Relaxed structures: ZnSe/Ge on Cd0.3125Mg0.6875S(110)

Each layer is strained to the substrate's lattice, and an alloy is one quasirandom cell.

Bulk ZnSe, strained in its (110) plane (ZnSe), relaxed in r2SCAN+rVV10:
{"group": "Imm2", "cell": {"a": 3.96, "b": 4.04, "c": 5.714}, "sites": [["Se", "2b", 0, 0.5, 0.4983], ["Zn", "2a", 0, 0, 0.2517]]}

Bulk Ge, strained in its (110) plane (Ge), relaxed in r2SCAN+rVV10:
{"group": "Imma", "cell": {"a": 3.977, "b": 4.04, "c": 5.714}, "sites": [["Ge", "4e", 0, 0.25, 0.124]]}

A superlattice of the two layers (16 Ge, 8 Se and 8 Zn atoms), relaxed in r2SCAN:
32
Lattice="4.0404 0 0 0 5.714 0 0 0 31.7492" pbc="T T T"
Zn 4.038 5.686 0.933
Se 2.018 4.199 1.016
Se 4.038 1.293 3.013
Zn 2.018 2.688 2.982
Se 2.019 4.158 4.945
Zn 4.039 5.563 4.98
Se 4.04 1.303 6.947
Zn 2.02 2.708 6.921
Se 2.021 4.16 8.893
Zn 0.001 5.564 8.918
Se 0.002 1.301 10.894
Zn 2.022 2.706 10.86
Se 2.022 4.15 12.827
Zn 0.002 5.545 12.857
Se 0.002 1.341 14.823
Zn 2.022 2.828 14.907
Ge 2.021 4.334 16.774
Ge 0.001 0.018 16.935
Ge 0.001 1.6 18.817
Ge 2.021 3.015 18.835
Ge 0 0.137 20.798
Ge 2.021 4.434 20.829
Ge 0 1.579 22.788
Ge 2.02 2.996 22.814
Ge 0 0.139 24.775
Ge 2.02 4.436 24.801
Ge 4.04 1.577 26.761
Ge 2.02 2.994 26.79
Ge 4.04 0.159 28.755
Ge 2.019 4.458 28.771
Ge 2.019 2.876 30.653
Ge 4.039 1.478 30.814
